Relaxed structures from a DFT study of gaseous AlF3(NCMe); name: (acetonitrile)trifluoroaluminium

They can include metastable forms and fragments. An ion may have rearranged or come apart. Learned potentials proposed many of the starting structures.

The neutral form of AlF3(NCMe) (1 Al, 2 C, 3 F, 3 H and 1 N atoms, singlet), relaxed in ωB97X-D3(BJ):
10
pbc="F F F"
Al -1.058 2.108 0.038
F 0.022 3.004 -0.849
F -1.106 2.404 1.671
F -2.502 1.748 -0.696
C 0.997 -1.986 -0.036
C 0.341 -0.689 -0.011
N -0.172 0.329 0.009
H 0.947 -2.433 0.957
H 2.04 -1.854 -0.328
H 0.491 -2.63 -0.756

The cation of AlF3(NCMe) (1 Al, 2 C, 3 F, 3 H and 1 N atoms, charge +1, doublet), relaxed in ωB97X-D3(BJ):
10
pbc="F F F"
Al -0.891 2.009 0.258
F -0.835 2.793 -1.295
F -0.544 2.699 1.676
F -2.459 1.964 -0.5
C 1.001 -2.024 -0.051
C 0.382 -0.721 0.03
N -0.11 0.311 0.094
H 0.262 -2.783 0.218
H 1.844 -2.059 0.644
H 1.35 -2.187 -1.074

The anion of AlF3(NCMe) (1 Al, 2 C, 3 F, 3 H and 1 N atoms, charge -1, doublet), relaxed in ωB97X-D3(BJ):
10
pbc="F F F"
Al -0.731 1.985 -0.353
F -0.252 2.469 -1.903
F -0.093 3.058 0.791
F -2.421 1.965 -0.235
C 0.731 -2.021 0.339
C 0.522 -0.533 0.565
N -0.13 0.247 -0.097
H 0.367 -2.574 1.209
H 1.8 -2.229 0.245
H 0.207 -2.366 -0.562

The neutral form of AlF2(NCMe) (1 Al, 2 C, 2 F, 3 H and 1 N atoms, doublet), relaxed in ωB97X-D3(BJ):
9
pbc="F F F"
Al 1.815 2.021 0.062
F 2.524 1.674 -1.416
F 2.654 1.478 1.407
C -1.536 -1.19 -0.016
C -0.447 -0.226 0.005
N 0.408 0.532 0.021
H -1.664 -1.61 0.983
H -2.456 -0.691 -0.324
H -1.298 -1.988 -0.721

The cation of AlF2(NCMe) (1 Al, 2 C, 2 F, 3 H and 1 N atoms, charge +1, singlet), relaxed in ωB97X-D3(BJ):
9
pbc="F F F"
Al -1.614 1.25 -1.454
F -2.91 1.744 -0.628
F -1.101 1.365 -2.98
C 1.256 -0.973 1.133
C 0.329 -0.254 0.292
N -0.408 0.317 -0.375
H 1.141 -2.044 0.947
H 2.274 -0.658 0.886
H 1.033 -0.747 2.179

The anion of AlF2(NCMe) (1 Al, 2 C, 2 F, 3 H and 1 N atoms, charge -1, singlet), relaxed in ωB97X-D3(BJ):
9
pbc="F F F"
Al 2.189 0.667 2.178
F 0.515 0.206 2.361
F 2.335 0.507 0.446
C -0.541 0.023 -0.548
C -1.442 -0.748 -1.4
N -2.155 -1.349 -2.074
H 0.504 -0.168 -0.792
H -0.734 1.089 -0.678
H -0.671 -0.227 0.506
